Relaxed point defects in Er5Ge3N (P63/mcm)

Each is one defect in a periodic cell, named by the atoms that it adds and removes. Nearby atoms may have rearranged, and its site needn't be the most stable one. Unless it was free, the lattice is the bulk crystal's, which may come from another functional.

One Er vacancy (Er29Ge18N6), relaxed in r2SCAN:
53
Lattice="8.3067 0 -6.2778 -4.1533 7.1938 -6.2778 4.1533 7.1938 6.2778" pbc="T T T"
N 4.184 7.212 -9.417
Ge 6.605 11.509 -7.952
Er 2.336 7.18 -7.868
Er 5.082 8.782 -7.85
Er 5.095 5.568 -7.796
Ge -0.798 7.168 -7.834
Ge 6.53 2.906 -7.709
N 4.173 7.182 -6.278
Er 0.114 9.526 -6.278
Er 0 4.796 -6.176
Er 7.369 1.629 -4.759
Ge 5.781 4.202 -4.847
Er 6.032 7.191 -4.759
Ge 9.055 7.28 -4.847
Er 3.242 5.595 -4.706
Er -2.313 7.204 -4.706
Er 3.256 8.774 -4.688
Ge 5.809 10.112 -4.722
Ge 1.7 11.494 -4.722
Er 7.386 12.82 -4.688
Ge 1.642 2.913 -4.603
Ge 0.809 7.16 -4.603
Er 8.307 4.796 -3.472
Er 4.153 2.368 -3.139
N 4.153 7.158 -3.139
Er 0.026 9.607 -3.139
Er 8.281 9.607 -3.139
Er 4.153 11.99 -3.139
Er 0 4.796 -2.806
Ge 6.664 2.913 -1.674
Ge 7.497 7.16 -1.674
Er 5.065 5.595 -1.572
Er 10.62 7.204 -1.572
Er 5.05 8.774 -1.59
Ge 2.497 10.112 -1.556
Ge 6.607 11.494 -1.556
Er 0.92 12.82 -1.59
Er 0.937 1.629 -1.519
Er 2.274 7.191 -1.519
Ge 2.525 4.202 -1.431
Ge -0.748 7.28 -1.431
Er 8.307 4.796 -0.101
N 0 0.023 0
N 4.133 7.182 0
Er 8.193 9.526 0
Er 0 9.723 0
Ge 1.777 2.906 1.431
Er 3.212 5.568 1.519
Er 5.971 7.18 1.59
Ge 9.104 7.168 1.556
Er 3.225 8.782 1.572
Ge 1.702 11.509 1.674
N 4.122 7.212 3.139

One N vacancy (Er30Ge18N5), relaxed in r2SCAN:
53
Lattice="8.3067 0 -6.2778 -4.1533 7.1938 -6.2778 4.1533 7.1938 6.2778" pbc="T T T"
N 4.153 7.194 -9.401
Ge 6.647 2.874 -7.891
Ge -0.835 7.194 -7.891
Ge 6.647 11.514 -7.891
Er 5.081 5.588 -7.789
Er 2.299 7.194 -7.789
Er 5.081 8.8 -7.789
Er 4.199 2.371 -6.278
Er -0.046 4.822 -6.278
N 4.153 7.194 -6.26
Ge 1.673 2.898 -4.733
Ge 5.823 4.301 -4.714
Er 3.231 5.596 -4.699
Ge 0.813 7.194 -4.714
Er 5.998 7.194 -4.699
Ge 9.114 7.194 -4.733
Er 3.231 8.791 -4.699
Ge 5.823 10.086 -4.714
Ge 1.673 11.49 -4.733
Er 7.352 1.653 -4.529
Er -2.244 7.194 -4.529
Er 7.352 12.734 -4.529
Er 4.153 2.414 -3.139
Er 0.014 4.804 -3.139
Er 8.293 4.804 -3.139
N 4.153 7.194 -3.139
Er 0.014 9.584 -3.139
Er 8.293 9.584 -3.139
Er 4.153 11.974 -3.139
Er 0.954 1.653 -1.749
Er 10.551 7.194 -1.749
Er 0.954 12.734 -1.749
Ge 2.483 4.301 -1.564
Er 5.076 5.596 -1.578
Er 2.309 7.194 -1.578
Ge 7.493 7.194 -1.564
Er 5.076 8.791 -1.578
Ge 2.483 10.086 -1.564
Ge 6.634 2.898 -1.545
Ge -0.807 7.194 -1.545
Ge 6.634 11.49 -1.545
Er 4.107 2.371 0
Er 0 4.743 0
Er 8.353 4.822 0
N 4.153 7.194 -0.018
Er 0 9.645 0
Er 3.226 5.588 1.511
Er 6.008 7.194 1.511
Er 3.226 8.8 1.511
Ge 1.659 2.874 1.613
Ge 9.142 7.194 1.613
Ge 1.659 11.514 1.613
N 4.153 7.194 3.123
